Relaxed crystal structures

Zr9Re4B (P63/mmc), relaxed in r2SCAN:
{"group": "P6_3/mmc", "cell": {"a": 8.505, "c": 8.645}, "sites": [["Zr", "6h", 0.5402, 0.0804, 0.25], ["Zr", "12k", 0.2005, 0.401, 0.0557], ["Re", "2a", 0, 0, 0], ["Re", "6h", 0.8924, 0.7848, 0.25], ["B", "2c", "1/3", "2/3", 0.25]]}

ZrOsAs (Pnma), relaxed in r2SCAN:
{"group": "Pnma", "cell": {"a": 6.554, "b": 4.063, "c": 7.482}, "sites": [["Zr", "4c", 0.0204, 0.25, 0.1827], ["Os", "4c", 0.153, 0.25, 0.5592], ["As", "4c", 0.2726, 0.25, 0.8776]]}
